Relaxed point defects in DyNdS2Cs2Se2 (Pm)

Each is one defect in a periodic cell, named by the atoms that it adds and removes. Nearby atoms may have rearranged, and its site needn't be the most stable one. Unless it was free, the lattice is the bulk crystal's, which may come from another functional.

One interstitial Dy atom (Cs12Dy7Nd6S12Se12, charge +2, atomic moments summing to 0.5 μB), relaxed in r2SCAN+rVV10:
49
Lattice="-4.8531 0 -8.1892 0 -12.6001 0 -9.7011 0 8.1855" pbc="T T T"
Dy -4.891 -4.202 -7.973
Cs -6.033 -10.497 -4.284
Cs -3.069 -4.21 -4.322
Cs -6.253 -6.361 -4.184
Cs -6.246 -2.046 -4.184
Se -1.097 -6.2 -1.796
Se -1.095 -2.199 -1.796
Se -1.153 -10.502 -1.686
Se -4.907 -8.39 -1.693
Se -4.903 -0.01 -1.688
Se -8.403 -10.501 -1.641
Se -12.12 -8.368 -1.556
Se -12.258 -4.208 -1.635
Se -5.021 -4.202 -1.591
Se -12.118 -0.036 -1.557
Se -8.509 -6.226 -1.474
Se -8.51 -2.179 -1.48
Nd -3.632 -10.495 -0.058
Nd -3.659 -6.314 -0.057
Nd -3.654 -2.089 -0.056
Dy -7.258 -12.578 -0.04
Nd -10.87 -10.502 -0.017
Dy -7.258 -8.426 -0.041
Nd -10.923 -6.319 0.138
Dy -7.241 -4.2 0.109
Nd -10.919 -2.082 0.138
S -13.404 -10.501 1.373
S -6.1 -10.501 1.422
S -2.341 -8.379 1.359
S -13.507 -6.358 1.417
S -6.036 -6.331 1.396
S -2.397 -4.204 1.445
S -6.035 -2.072 1.394
S -13.505 -2.049 1.417
S -2.343 -0.015 1.356
S -9.618 -12.57 1.454
S -9.62 -8.436 1.451
S -9.772 -4.189 2.039
Cs -8.136 -6.778 3.815
Cs -8.129 -1.623 3.82
Cs -12.135 -12.588 3.931
Cs -12.136 -8.422 3.936
Cs -4.735 -12.579 3.994
Cs -8.432 -10.503 4.007
Cs -4.736 -8.424 3.994
Cs -4.917 -4.206 4.024
Dy -9.613 -4.197 4.939
Dy -9.682 -12.534 8.139
Dy -9.687 -8.472 8.14

S in place of one Cs atom (Cs11Dy6Nd6S13Se12, charge +1), loosely relaxed in r2SCAN+rVV10:
48
Lattice="-4.8531 0 -8.1892 0 -12.6001 0 -9.7011 0 8.1855" pbc="T T T"
Cs -5.983 -10.552 -4.253
Cs -5.899 -2.123 -4.256
Cs -5.991 -6.34 -4.176
S -2.943 -11.689 -2.905
Se -1.262 -10.831 -1.684
Se -8.419 -10.499 -1.669
Se -12.26 -8.397 -1.711
Se -8.41 -6.284 -1.661
Se -1.18 -6.349 -1.66
Se -12.166 -4.217 -1.718
Se -8.344 -2.046 -1.676
Se -4.602 -0.085 -1.721
Se -12.211 -0.04 -1.678
Se -4.877 -8.469 -1.6
Se -4.854 -4.2 -1.625
Se -1.165 -2.152 -1.571
Nd -10.985 -10.5 -0.084
Nd -10.874 -6.297 -0.076
Nd -10.89 -2.125 -0.077
Dy -7.444 -12.554 0.038
Dy -7.309 -8.385 -0.037
Dy -14.506 -8.238 0.035
Nd -3.646 -6.323 -0.017
Dy -7.243 -4.175 -0.041
Nd -3.676 -10.464 0.134
Nd -3.522 -2.241 0.119
Dy -14.487 -0.206 0.074
S -13.539 -10.49 1.212
S -6.105 -2.007 1.336
S -9.684 -12.579 1.382
S -6.153 -10.507 1.416
S -9.667 -8.419 1.39
S -13.357 -6.31 1.423
S -6.128 -6.292 1.394
S -9.612 -4.202 1.376
S -13.329 -2.216 1.392
S -2.336 -8.41 1.453
S -2.286 -4.3 1.495
S -2.35 -0.035 1.468
Cs -8.59 -10.56 3.907
Cs -12.146 -8.517 3.913
Cs -8.525 -6.292 3.898
Cs -8.634 -2.038 3.931
Cs -4.879 -8.385 3.978
Cs -4.855 -4.161 3.951
Cs -12.081 -4.11 3.975
Cs -4.875 -0.004 3.971
Dy -9.663 -4.232 8.124

S in place of one Cs atom (Cs11Dy6Nd6S13Se12, charge +3), loosely relaxed in r2SCAN+rVV10:
48
Lattice="-4.8531 0 -8.1892 0 -12.6001 0 -9.7011 0 8.1855" pbc="T T T"
Dy -4.88 -8.188 -7.869
Dy -4.868 -0.24 -7.887
Cs -6.164 -10.528 -4.187
Cs -6.182 -6.318 -4.174
Cs -6.136 -2.117 -4.189
Se -4.875 -12.588 -1.666
Se -12.404 -12.413 -1.675
Se -4.918 -4.228 -1.661
Se -8.532 -2.134 -1.673
Se -8.579 -10.528 -1.616
Se -12.254 -8.531 -1.568
Se -4.914 -8.456 -1.644
Se -8.567 -6.351 -1.643
Se -12.22 -4.223 -1.62
Se -1.124 -2.027 -1.554
Se -1.121 -6.418 -1.544
Dy -7.348 -8.405 -0.058
Dy -7.256 -4.231 -0.064
Dy -7.342 -0.067 -0.08
Nd -3.694 -6.318 0
Dy -0.055 -4.208 0.012
Nd -10.859 -2.213 0.032
Nd -3.683 -2.125 -0.009
Nd -3.94 -10.524 0.121
Nd -10.878 -6.202 0.072
Nd -10.804 -10.571 0.222
S -13.519 -10.513 1.327
S -2.412 -12.562 1.412
S -6.284 -10.537 1.398
S -2.414 -8.478 1.419
S -9.703 -8.37 1.44
S -6.188 -6.333 1.369
S -2.383 -4.22 1.429
S -6.179 -2.129 1.359
S -9.66 -0.118 1.424
S -13.384 -6.244 1.539
S -9.641 -4.213 1.481
S -13.352 -2.163 1.526
Cs -5.036 -12.584 3.945
S -8.981 -10.09 3.856
Cs -5.041 -8.5 3.931
Cs -4.925 -4.239 3.927
Cs -8.466 -2.075 3.949
Cs -11.995 -12.49 4.028
Cs -12.136 -8.443 4.012
Cs -8.486 -6.413 3.964
Cs -12.083 -4.205 4.104
Se -8.865 -10.325 5.935

S in place of one Cs atom (Cs11Dy6Nd6S13Se12, charge -1), relaxed in r2SCAN+rVV10:
48
Lattice="-4.8531 0 -8.1892 0 -12.6001 0 -9.7011 0 8.1855" pbc="T T T"
Dy -4.83 -12.476 -8.15
Cs -5.889 -10.55 -4.169
Cs -6.004 -6.232 -4.198
Cs -5.659 -1.934 -4.194
Se -12.195 -12.569 -1.663
Se -8.404 -10.452 -1.654
Se -12.214 -8.417 -1.701
Se -12.175 -4.216 -1.713
Se -8.394 -2.089 -1.676
Se -1.211 -1.915 -1.663
Se -4.893 -8.366 -1.594
Se -8.414 -6.292 -1.647
Se -1.189 -6.323 -1.646
Se -4.868 -4.164 -1.602
Se -4.899 -12.528 -1.492
Se -1.229 -10.461 -1.529
Nd -10.905 -6.313 -0.077
Dy -7.306 -12.57 -0.013
Nd -10.901 -10.502 -0.04
Dy -7.276 -8.389 0.009
Dy -0.013 -8.415 -0.007
Nd -3.626 -6.267 0.03
Dy -7.283 -4.172 -0.035
Nd -10.926 -2.079 -0.03
Nd -3.647 -10.458 0.094
Nd -3.682 -2.045 0.06
S -13.485 -2.128 1.205
S -9.646 -0.003 1.342
S -13.368 -10.44 1.401
S -9.658 -8.381 1.428
S -13.398 -6.284 1.37
S -6.128 -6.264 1.428
S -9.647 -4.211 1.384
S -2.296 -4.149 1.438
S -6.153 -2.087 1.436
S -2.347 -12.57 1.523
S -6.194 -10.463 1.49
S -2.341 -8.336 1.538
Cs -8.513 -6.312 3.923
Cs -12.122 -4.295 3.929
Cs -8.555 -2.075 3.93
Cs -4.869 -12.586 3.999
Cs -8.805 -10.69 3.971
Cs -12.143 -8.537 3.994
Cs -4.885 -8.398 3.981
Cs -4.805 -4.151 3.963
S -11.665 -1.138 4.558
Dy -9.67 -4.286 8.124

S in place of one Cs atom (Cs11Dy6Nd6S13Se12, charge -3), relaxed in r2SCAN+rVV10:
48
Lattice="-4.8531 0 -8.1892 0 -12.6001 0 -9.7011 0 8.1855" pbc="T T T"
Cs -5.815 -10.588 -4.223
Cs -6.001 -6.267 -4.189
Cs -5.789 -1.974 -4.149
Se -8.364 -10.4 -1.757
Se -12.201 -8.38 -1.713
Se -1.252 -6.361 -1.658
Se -4.74 -12.552 -1.598
Se -4.901 -8.382 -1.605
Se -8.434 -6.274 -1.628
Se -4.907 -4.203 -1.578
Se -8.44 -2.078 -1.583
Se -1.247 -2.127 -1.59
Se -1.224 -10.483 -1.547
Se -12.175 -4.127 -1.531
Se -12.175 -0.047 -1.515
Dy -7.173 -12.578 -0.137
Nd -10.894 -10.477 -0.061
Dy -0.061 -4.219 -0.074
Dy -7.288 -8.39 0.006
Dy -0.008 -8.419 -0.01
Nd -3.646 -6.291 0.048
Nd -10.943 -6.246 -0.015
Dy -7.312 -4.134 -0.001
Nd -3.595 -2.097 0.038
Dy -0.043 -0.048 -0.01
Nd -3.626 -10.478 0.072
Nd -11.01 -1.893 0.639
S -9.332 -12.305 1.21
S -13.393 -10.456 1.336
S -13.749 -2.208 1.298
S -13.413 -6.336 1.424
S -6.148 -6.28 1.449
S -6.117 -2.073 1.432
S -6.128 -10.438 1.467
S -9.638 -8.368 1.459
S -2.342 -8.368 1.543
S -9.587 -4.265 1.494
S -2.411 -4.233 1.545
S -2.4 -12.578 1.552
S -11.418 -1.089 3.19
Cs -8.79 -10.764 4.003
Cs -12.133 -8.576 3.96
Cs -4.888 -8.358 3.967
Cs -8.516 -6.263 4.006
Cs -12.181 -4.137 3.978
Cs -8.489 -2.052 4.02
Cs -4.931 -0.003 4.039
Cs -4.906 -4.118 4.055

S in place of one Cs atom (Cs11Dy6Nd6S13Se12, charge +2, atomic moments summing to 0.6 μB), relaxed in r2SCAN+rVV10:
48
Lattice="-4.8531 0 -8.1892 0 -12.6001 0 -9.7011 0 8.1855" pbc="T T T"
Dy -4.755 -0.243 -7.951
Dy -4.882 -8.173 -7.886
Cs -6.166 -10.531 -4.21
Cs -6.169 -6.293 -4.179
Cs -6.146 -2.101 -4.209
Se -4.878 -12.579 -1.67
Se -4.905 -8.447 -1.662
Se -8.548 -6.324 -1.661
Se -4.907 -4.208 -1.666
Se -8.491 -2.134 -1.665
Se -8.542 -10.539 -1.63
Se -12.26 -8.56 -1.581
Se -12.226 -4.25 -1.627
Se -1.117 -2.05 -1.559
Se -1.127 -6.379 -1.548
Se -12.225 -0.051 -1.509
Dy -7.375 -8.408 -0.071
Dy -7.328 -0.061 -0.06
Nd -3.697 -6.304 -0.014
Dy -7.265 -4.21 -0.048
Dy -0.043 -4.207 0.018
Nd -10.871 -2.17 0.014
Nd -3.655 -2.099 -0.006
Nd -3.93 -10.514 0.118
Nd -10.871 -6.181 0.07
Nd -10.842 -10.633 0.164
S -9.723 -8.372 1.349
S -2.362 -12.534 1.36
S -13.515 -10.49 1.353
S -6.266 -10.515 1.395
S -2.417 -8.457 1.418
S -6.181 -6.337 1.36
S -2.394 -4.214 1.431
S -6.149 -2.121 1.367
S -13.382 -6.232 1.541
S -9.612 -4.234 1.501
S -9.607 -0.105 1.452
S -13.357 -2.199 1.552
S -9.174 -10.282 3.944
Cs -5.045 -8.491 3.928
Cs -8.509 -6.49 3.934
Cs -4.949 -4.219 3.927
Cs -12.007 -12.552 4.007
Cs -5.094 -12.556 3.983
Cs -12.103 -8.413 3.974
Cs -8.452 -2.026 3.988
Cs -12.051 -4.207 4.089
Se -9.164 -10.096 6.031

S in place of one Cs atom (Cs11Dy6Nd6S13Se12, charge -2, atomic moments summing to 0.7 μB), relaxed in r2SCAN+rVV10:
48
Lattice="-4.8531 0 -8.1892 0 -12.6001 0 -9.7011 0 8.1855" pbc="T T T"
Dy -4.868 -0.016 -8.142
Cs -5.868 -10.583 -4.195
Cs -5.998 -6.279 -4.188
Cs -5.908 -2.014 -4.145
Se -8.4 -10.452 -1.664
Se -1.232 -6.341 -1.662
Se -4.767 -12.588 -1.595
Se -1.175 -10.519 -1.559
Se -12.154 -8.397 -1.647
Se -4.903 -8.394 -1.607
Se -8.425 -6.286 -1.609
Se -4.901 -4.194 -1.58
Se -12.177 -4.132 -1.583
Se -8.451 -2.08 -1.555
Se -1.204 -2.097 -1.562
Se -12.177 -0.009 -1.547
Dy -7.174 -12.58 -0.076
Dy -0.05 -4.246 -0.065
Nd -3.61 -10.488 0.045
Dy -7.274 -8.401 0.018
Nd -10.926 -6.262 -0.005
Nd -3.646 -6.304 0.038
Dy -7.296 -4.165 0.023
Nd -10.892 -10.516 0.051
Nd -3.599 -2.099 0.053
Nd -10.976 -1.976 0.332
S -9.335 -12.421 1.368
S -13.417 -10.431 1.368
S -13.402 -6.316 1.423
S -13.681 -2.245 1.375
S -2.38 -12.579 1.548
S -6.094 -10.446 1.47
S -9.63 -8.369 1.475
S -2.338 -8.375 1.521
S -6.134 -6.292 1.459
S -9.607 -4.236 1.494
S -2.394 -4.243 1.523
S -6.123 -2.093 1.462
S -11.745 -0.926 2.757
Cs -8.609 -10.572 4.022
Cs -12.134 -8.572 3.985
Cs -4.839 -8.384 3.996
Cs -8.494 -6.267 4.006
Cs -12.153 -4.059 3.981
Cs -4.887 -4.144 4.042
Cs -8.667 -1.974 3.992
Cs -4.911 -0.002 4.038
Dy -9.706 -8.413 8.174

S in place of one Nd atom (Cs12Dy6Nd5S13Se12, charge +1), relaxed in r2SCAN+rVV10:
48
Lattice="-4.8531 0 -8.1892 0 -12.6001 0 -9.7011 0 8.1855" pbc="T T T"
Dy -4.945 -12.532 -8.065
Dy -4.953 -8.489 -8.068
Cs -6.071 -6.298 -4.267
Cs -6.069 -2.127 -4.264
Cs -6.26 -10.513 -4.195
Se -5.018 -8.422 -1.664
Se -4.908 -4.214 -1.695
Se -5.014 -0.003 -1.664
Se -1.174 -10.513 -1.603
Se -1.083 -6.38 -1.645
Se -8.462 -6.334 -1.634
Se -12.103 -4.207 -1.604
Se -8.462 -2.099 -1.625
Se -1.085 -2.04 -1.64
Se -12 -12.29 -1.474
Se -8.845 -10.511 -1.465
Se -12.008 -8.741 -1.479
S -10.93 -10.513 -0.509
Nd -3.722 -10.512 -0.069
Nd -3.609 -6.309 -0.091
Nd -3.612 -2.118 -0.089
Dy -7.255 -4.22 -0.047
Dy -7.32 -8.307 0.103
Nd -10.844 -6.303 0.11
Nd -10.837 -2.123 0.124
Dy -7.314 -0.12 0.101
S -6.181 -10.512 1.408
S -2.461 -8.412 1.449
S -13.396 -6.326 1.391
S -6.076 -6.272 1.412
S -2.358 -4.211 1.375
S -6.08 -2.155 1.414
S -13.399 -2.096 1.397
S -2.458 -0.01 1.447
S -13.618 -10.506 1.525
S -9.564 -8.28 1.534
S -9.564 -4.216 1.52
S -9.556 -0.145 1.535
Cs -12.147 -12.559 3.919
Cs -8.615 -10.517 3.862
Cs -12.144 -8.463 3.919
Cs -4.878 -8.385 3.911
Cs -4.876 -0.047 3.916
Cs -8.373 -6.319 4.014
Cs -12.103 -4.214 3.984
Cs -4.788 -4.216 3.968
Cs -8.373 -2.099 4.024
Dy -9.669 -4.21 8.15

S in place of one Nd atom (Cs12Dy6Nd5S13Se12, charge -1), loosely relaxed in r2SCAN+rVV10:
48
Lattice="-4.8531 0 -8.1892 0 -12.6001 0 -9.7011 0 8.1855" pbc="T T T"
Dy -4.9 -12.526 -8.07
Dy -4.895 -8.483 -8.072
Cs -6.162 -10.505 -4.174
Cs -6.062 -6.326 -4.212
Cs -6.065 -2.082 -4.213
Se -4.899 -4.198 -1.665
Se -12.259 -12.589 -1.626
Se -1.184 -10.5 -1.581
Se -12.249 -8.41 -1.63
Se -4.926 -8.397 -1.626
Se -8.442 -6.306 -1.612
Se -1.114 -6.33 -1.597
Se -8.442 -2.09 -1.606
Se -1.12 -2.073 -1.605
Se -4.93 -0.011 -1.627
S -10.984 -10.498 -1.456
Se -8.432 -10.495 -1.549
Se -12.1 -4.203 -1.533
Nd -3.685 -10.505 -0.009
Nd -3.616 -6.294 -0.028
Dy -14.515 -4.197 0.004
Dy -7.259 -4.203 -0.005
Nd -3.612 -2.105 -0.024
Dy -7.331 -8.355 0.097
Nd -10.855 -6.364 0.105
Nd -10.856 -2.027 0.105
Dy -7.327 -0.04 0.101
S -6.068 -6.255 1.439
S -6.071 -2.144 1.436
S -13.619 -10.504 1.536
S -6.128 -10.496 1.456
S -2.44 -8.386 1.482
S -13.402 -6.303 1.459
S -9.609 -4.198 1.46
S -2.339 -4.202 1.456
S -13.401 -2.091 1.466
S -2.441 -0.013 1.49
S -9.499 -8.218 1.602
S -9.504 -0.171 1.596
Cs -12.083 -12.533 3.916
Cs -8.565 -10.495 3.901
Cs -12.08 -8.472 3.907
Cs -4.917 -12.57 4.017
Cs -4.916 -8.428 4.013
Cs -8.404 -6.171 4.005
Cs -12.095 -4.202 4
Cs -4.814 -4.199 4.006
Cs -8.408 -2.213 4.013

S in place of one Nd atom (Cs12Dy6Nd5S13Se12, charge -3), loosely relaxed in r2SCAN+rVV10:
48
Lattice="-4.8531 0 -8.1892 0 -12.6001 0 -9.7011 0 8.1855" pbc="T T T"
S -4.059 -10.345 -6.498
Cs -6.038 -6.333 -4.23
Cs -6.029 -2.025 -4.226
Cs -6.247 -10.474 -4.112
Se -12.275 -8.343 -1.655
Se -4.91 -4.172 -1.684
Se -4.84 -12.574 -1.642
Se -1.133 -10.478 -1.615
Se -4.863 -8.369 -1.634
Se -8.404 -6.293 -1.642
Se -1.186 -6.248 -1.616
Se -1.165 -2.09 -1.636
Se -8.41 -2.041 -1.636
Se -8.431 -10.49 -1.501
Se -12.105 -4.19 -1.534
S -11.777 -11.813 -0.378
Dy -14.392 -12.459 0.035
Nd -3.6 -10.468 0.001
Dy -14.502 -8.411 0.024
Dy -7.351 -8.432 0.031
Nd -10.907 -6.433 -0.013
Nd -3.638 -6.27 -0.006
Dy -7.275 -4.181 -0.011
Nd -3.594 -2.071 -0.024
Nd -10.886 -1.891 0.01
Dy -7.315 -12.532 0.054
S -9.662 -4.197 1.348
S -6.089 -6.22 1.443
S -13.407 -2.091 1.442
S -6.043 -2.137 1.428
S -2.374 -12.592 1.46
S -6.052 -10.466 1.47
S -2.445 -8.33 1.479
S -13.402 -6.259 1.454
S -2.329 -4.172 1.484
S -9.491 -8.2 1.585
S -9.325 -0.237 1.729
Cs -12.025 -12.485 3.853
Cs -8.515 -10.404 3.904
Cs -12.052 -8.418 3.899
Cs -12.107 -4.177 3.947
Cs -8.474 -2.508 3.86
Cs -4.84 -12.518 4.012
Cs -8.449 -6.191 4.018
Cs -4.82 -4.173 4.013
Cs -4.93 -8.431 4.105
Se -7.596 -0.411 6.082
Dy -9.672 -4.165 8.154

S in place of one Nd atom (Cs12Dy6Nd5S13Se12, charge -5), relaxed in r2SCAN+rVV10:
48
Lattice="-4.8531 0 -8.1892 0 -12.6001 0 -9.7011 0 8.1855" pbc="T T T"
S -5.204 -10.195 -6.953
Cs -5.873 -6.363 -4.234
Cs -5.973 -1.985 -4.188
Cs -6.037 -10.553 -3.929
Se -1.256 -10.318 -1.982
Se -12.209 -8.321 -1.695
Se -8.347 -6.263 -1.703
Se -1.283 -6.16 -1.743
Se -4.927 -4.111 -1.699
Se -4.67 -12.533 -1.563
Se -4.777 -8.381 -1.601
Se -12.063 -4.117 -1.553
Se -1.099 -2.211 -1.57
Se -8.395 -1.946 -1.629
Se -8.363 -10.472 -1.527
Nd -10.836 -6.329 -0.064
Dy -14.292 -12.475 0.001
Dy -7.239 -8.42 0.002
Nd -3.697 -6.214 -0.001
Dy -14.466 -4.189 -0.011
Dy -7.307 -4.096 -0.027
Nd -3.543 -2.073 0.032
Dy -7.148 -12.502 0.05
Nd -10.941 -1.563 0.089
Nd -3.225 -10.398 0.165
S -12.09 -11.842 1.154
S -13.374 -6.359 1.344
S -9.673 -4.11 1.33
S -5.923 -10.396 1.429
S -6.144 -6.146 1.439
S -5.988 -2.177 1.43
S -9.418 -8.124 1.51
S -2.291 -4.19 1.514
S -13.437 -2.267 1.486
S -2.415 -0.115 1.59
S -2.669 -8.063 1.651
S -9.04 -0.258 1.735
Cs -12.214 -9.105 3.036
Cs -8.447 -10.393 3.842
Cs -12.117 -4.271 3.849
Cs -8.429 -2.479 3.94
Cs -4.915 -12.492 4.019
Cs -8.48 -6.179 3.971
Cs -4.767 -4.13 4.014
Cs -4.932 -8.413 4.085
Cs -11.821 -0.271 4.136
Se -7.538 -0.192 6.11
Dy -9.727 -8.222 7.831

S in place of one Nd atom (Cs12Dy6Nd5S13Se12, charge -2, atomic moments summing to 0.6 μB), relaxed in r2SCAN+rVV10:
48
Lattice="-4.8531 0 -8.1892 0 -12.6001 0 -9.7011 0 8.1855" pbc="T T T"
S -3.997 -10.428 -6.606
Cs -6.044 -6.321 -4.233
Cs -6.076 -2.06 -4.202
Cs -6.15 -10.457 -4.134
Se -12.258 -8.356 -1.673
Se -4.91 -4.179 -1.664
Se -4.844 -12.592 -1.646
Se -8.404 -10.494 -1.574
Se -1.129 -10.521 -1.624
Se -4.851 -8.366 -1.649
Se -8.407 -6.279 -1.643
Se -1.185 -6.257 -1.635
Se -1.156 -2.102 -1.628
Se -8.456 -2.05 -1.619
Se -12.114 -4.157 -1.544
S -11.773 -11.753 -0.091
Dy -7.306 -12.524 0
Nd -3.608 -10.464 -0.017
Dy -7.347 -8.426 0.007
Nd -10.905 -6.422 -0.027
Nd -3.638 -6.287 -0.001
Dy -7.286 -4.177 -0.005
Nd -3.616 -2.089 -0.019
Dy -14.512 -12.571 0.062
Nd -10.896 -1.961 0.081
S -6.059 -10.471 1.444
S -13.405 -6.291 1.432
S -6.091 -6.234 1.421
S -9.661 -4.181 1.403
S -6.063 -2.113 1.419
S -2.373 -12.596 1.467
S -2.384 -8.361 1.456
S -2.34 -4.184 1.468
S -13.439 -2.135 1.467
S -9.492 -8.187 1.555
S -9.371 -0.193 1.671
Cs -12.045 -12.547 3.898
Cs -8.528 -10.371 3.857
Cs -12.038 -8.426 3.89
Cs -8.439 -2.354 3.917
Cs -4.832 -12.525 3.979
Cs -8.433 -6.164 4
Cs -12.121 -4.209 3.957
Cs -4.834 -4.181 4.001
Cs -4.916 -8.427 4.078
Se -7.512 -0.187 6.244
Dy -9.655 -8.38 8.121
Dy -9.679 -4.196 8.164

S in place of one Nd atom (Cs12Dy6Nd5S13Se12, charge -4, atomic moments summing to 0.6 μB), relaxed in r2SCAN+rVV10:
48
Lattice="-4.8531 0 -8.1892 0 -12.6001 0 -9.7011 0 8.1855" pbc="T T T"
S -4.215 -10.225 -6.434
Cs -6.021 -6.339 -4.254
Cs -6.032 -2.003 -4.251
Cs -6.34 -10.5 -4.088
Se -4.81 -12.56 -1.672
Se -4.873 -8.372 -1.655
Se -12.272 -8.336 -1.653
Se -8.398 -6.298 -1.668
Se -4.904 -4.155 -1.715
Se -8.38 -2.028 -1.65
Se -1.133 -10.443 -1.627
Se -1.19 -6.221 -1.637
Se -1.139 -2.072 -1.645
Se -8.459 -10.492 -1.465
Se -12.087 -4.175 -1.527
Dy -14.275 -12.406 0.007
Nd -3.573 -10.462 -0.009
Dy -14.521 -8.374 0.012
Dy -7.347 -8.432 0.024
Nd -10.899 -6.414 -0.019
Nd -3.644 -6.256 -0.034
Dy -7.283 -4.168 -0.022
Nd -3.558 -2.049 -0.048
Nd -10.892 -1.787 -0.013
Dy -7.273 -12.539 0.053
S -11.727 -11.78 0.182
S -9.649 -4.199 1.317
S -2.379 -12.579 1.448
S -13.394 -6.235 1.446
S -6.084 -6.214 1.434
S -5.995 -2.164 1.396
S -6.031 -10.443 1.456
S -2.487 -8.297 1.477
S -2.332 -4.171 1.467
S -13.424 -2.119 1.456
S -9.477 -8.179 1.582
S -9.162 -0.323 1.772
Cs -11.964 -12.425 3.737
Cs -8.514 -10.426 3.908
Cs -12.042 -8.411 3.874
Cs -12.074 -4.15 3.92
Cs -8.46 -2.581 3.905
Cs -4.891 -12.532 4.009
Cs -8.436 -6.196 4.013
Cs -4.818 -4.152 4.005
Cs -4.948 -8.442 4.106
Se -7.559 -0.322 6.053
Dy -9.652 -4.132 8.142

S in place of one Dy atom (Cs12Dy5Nd6S13Se12, charge +1), loosely relaxed in r2SCAN+rVV10:
48
Lattice="-4.8531 0 -8.1892 0 -12.6001 0 -9.7011 0 8.1855" pbc="T T T"
Cs -6.072 -10.535 -4.262
Cs -6.075 -2.065 -4.26
Cs -2.606 -0.002 -4.343
Cs -6.039 -6.302 -4.223
Se -12.195 -8.43 -1.656
Se -4.848 -8.449 -1.656
Se -8.428 -6.296 -1.683
Se -4.851 -4.149 -1.66
Se -8.52 -10.512 -1.643
Se -1.068 -6.295 -1.574
Se -12.19 -4.176 -1.645
Se -8.521 -2.093 -1.642
Se -4.915 -0.002 -1.63
Se -12.503 -12.596 -1.504
Se -1.032 -10.801 -1.5
Se -1.031 -1.798 -1.492
Dy -7.264 -8.385 -0.072
Nd -10.869 -6.311 -0.062
Dy -7.258 -4.215 -0.069
Dy -7.35 -0.001 -0.064
Nd -3.598 -6.295 -0.04
Nd -3.728 -10.561 0.111
Nd -10.929 -10.408 0.101
Dy -14.463 -8.361 0.12
Dy -14.461 -4.236 0.13
Nd -10.929 -2.185 0.102
Nd -3.729 -2.042 0.113
S -6.212 -10.489 1.41
S -9.592 -8.359 1.447
S -2.34 -8.408 1.41
S -6.108 -6.301 1.36
S -9.597 -4.244 1.441
S -2.342 -4.188 1.419
S -6.211 -2.106 1.413
S -9.681 -12.595 1.453
S -13.317 -6.3 1.482
S -13.278 -10.261 1.554
S -13.278 -2.336 1.553
S -2.671 0.001 1.613
Cs -8.512 -10.475 3.916
Cs -4.843 -8.396 3.94
Cs -4.843 -4.207 3.938
Cs -8.511 -2.126 3.917
Cs -12.019 -8.353 4.034
Cs -8.411 -6.304 3.956
Cs -12.021 -4.229 4.047
Cs -5.051 -0.002 4.021
S -9.715 -12.599 7.652

S in place of one Dy atom (Cs12Dy5Nd6S13Se12, charge -1), loosely relaxed in r2SCAN+rVV10:
48
Lattice="-4.8531 0 -8.1892 0 -12.6001 0 -9.7011 0 8.1855" pbc="T T T"
Dy -4.818 -8.416 -8.085
Dy -4.774 -4.2 -8.047
Cs -6.02 -2.026 -4.26
Cs -6.029 -10.542 -4.249
Cs -6.031 -6.287 -4.192
Se -4.904 -12.594 -1.605
Se -8.487 -10.503 -1.61
Se -1.248 -10.315 -1.646
Se -12.176 -8.426 -1.634
Se -4.907 -8.399 -1.613
Se -8.436 -6.303 -1.638
Se -12.175 -4.202 -1.631
Se -4.871 -4.166 -1.617
Se -1.155 -2.204 -1.631
Se -8.47 -2.1 -1.61
Se -12.208 -0.057 -1.616
Se -1.1 -6.274 -1.513
Dy -7.319 -12.589 -0.02
Dy -7.268 -8.41 -0.014
Nd -10.896 -6.319 -0.016
Nd -3.608 -6.293 0.012
Dy -7.261 -4.203 -0.025
Nd -10.978 -10.465 0.108
Nd -3.638 -10.529 0.076
Nd -10.949 -2.171 0.111
Nd -3.646 -2.028 0.101
S -6.188 -10.483 1.436
S -13.357 -6.303 1.45
S -6.12 -6.295 1.431
S -6.174 -2.109 1.425
S -9.612 -8.381 1.467
S -2.371 -8.379 1.513
S -9.591 -4.253 1.465
S -2.364 -4.191 1.498
S -9.652 -0.011 1.469
S -2.697 -12.58 1.64
S -13.258 -10.232 1.601
S -13.235 -2.366 1.608
Cs -12.194 -12.585 3.926
Cs -4.992 -12.591 4.022
Cs -8.554 -10.525 3.994
Cs -4.857 -8.431 3.983
Cs -12.105 -8.221 4.027
Cs -8.47 -6.324 4.002
Cs -12.068 -4.347 4.032
Cs -4.852 -4.173 3.986
Cs -8.518 -2.122 3.951
S -9.727 -0.059 6.727

S in place of one Dy atom (Cs12Dy5Nd6S13Se12, charge -3), relaxed in r2SCAN+rVV10:
48
Lattice="-4.8531 0 -8.1892 0 -12.6001 0 -9.7011 0 8.1855" pbc="T T T"
Dy -4.853 -4.135 -8.171
Cs -6.03 -10.638 -4.318
Cs -6.066 -6.354 -4.268
Cs -6.025 -2.087 -4.335
Se -1.399 -10.293 -1.881
Se -11.981 -0.125 -1.822
Se -12.198 -8.457 -1.677
Se -4.962 -8.409 -1.653
Se -8.483 -6.35 -1.674
Se -12.192 -4.263 -1.699
Se -4.928 -4.275 -1.669
Se -1.243 -2.253 -1.68
Se -8.423 -2.165 -1.653
Se -4.97 -0.063 -1.683
Se -8.493 -10.548 -1.637
Se -1.126 -6.308 -1.495
Nd -3.584 -10.599 -0.079
Nd -11.09 -10.627 -0.021
Dy -7.326 -8.479 -0.036
Dy -0.012 -8.543 0.007
Nd -10.958 -6.354 -0.009
Nd -3.646 -6.34 -0.002
Dy -7.3 -4.231 -0.041
Nd -11.015 -2.123 -0.043
Nd -3.573 -2.095 -0.043
Dy -7.319 -0.048 -0.028
S -13.899 -11.12 0.614
S -6.183 -10.539 1.389
S -9.631 -8.423 1.42
S -6.139 -6.351 1.43
S -13.424 -6.306 1.377
S -9.624 -4.282 1.424
S -6.188 -2.16 1.395
S -9.68 -0.052 1.428
S -2.393 -8.471 1.473
S -2.417 -4.232 1.489
S -2.673 -0.043 1.525
S -13.247 -2.386 1.558
S -12.984 -9.91 2.027
Cs -4.886 -8.517 3.945
Cs -4.87 -0.044 3.931
Cs -8.591 -10.596 3.979
Cs -8.504 -6.352 3.958
Cs -12.098 -4.287 3.994
Cs -4.89 -4.181 3.954
Cs -8.584 -2.128 3.984
Cs -12.166 -0.08 3.973
Cs -12.059 -7.959 4.135
